Relaxed structures: Ni3Al4 with Pt on 10 of 24 Ni sites

The cell and atoms relaxed within their starting symmetry. The learned potential PET-MAD chose the sites of any additives.

The crystal (Al32Ni14Pt10), relaxed in r2SCAN:
56
Lattice="10.0722 0.0003 0.0075 -3.3571 9.499 -0.0055 -3.3515 -4.7522 8.2153" pbc="T T T"
Ni 4.138 2.351 0.04
Ni -2.459 7.147 0.036
Ni 7.55 0.005 0.077
Al 1.624 2.407 0.071
Al 8.319 4.788 0.051
Al 0.024 7.056 0.11
Pt 5.865 1.264 2.02
Al 0.024 3.613 1.989
Al 1.566 5.969 1.998
Ni 4.139 5.976 2.05
Pt 5.888 8.24 2.013
Al 1.783 -1.165 2.104
Al 6.672 -1.145 2.131
Al 3.273 1.086 2.113
Al -1.624 1.153 2.124
Ni -2.451 3.546 2.051
Pt 2.579 3.583 2.1
Al 5.131 3.707 2.068
Al 6.694 5.824 2.062
Ni -0.926 5.917 2.113
Al 0.044 0.031 4.033
Ni 0.84 4.751 4.043
Ni 0.856 -2.333 4.058
Al 5.006 -0.036 4.05
Ni 4.202 2.317 4.076
Pt -0.823 2.446 4.146
Al -3.38 2.472 4.109
Al 5.071 7.025 4.104
Al -0.059 7.111 4.12
Pt 2.504 7.053 4.141
Ni 2.525 -0.014 4.217
Al 1.733 2.351 4.175
Al 3.433 4.683 4.228
Al -1.723 4.832 4.164
Al -3.256 5.858 6.042
Ni 4.233 -1.16 6.116
Al -3.309 -1.117 6.146
Ni 0.807 1.146 6.114
Al 4.949 3.621 6.063
Ni -2.515 -3.504 6.196
Pt -0.761 -1.247 6.158
Al 1.784 -1.236 6.205
Al -1.719 1.11 6.151
Al 3.264 1.204 6.219
Pt 5.811 1.233 6.174
Ni -2.508 3.498 6.201
Al 0.106 3.675 6.162
Al 1.569 5.828 6.162
Al 1.719 -4.703 8.137
Al 3.259 -2.286 8.11
Al 1.785 2.297 8.103
Pt -4.189 4.74 8.145
Al 3.328 4.705 8.138
Pt 5.805 -2.387 8.181
Al 0.116 -0.01 8.215
Pt -0.769 2.39 8.18
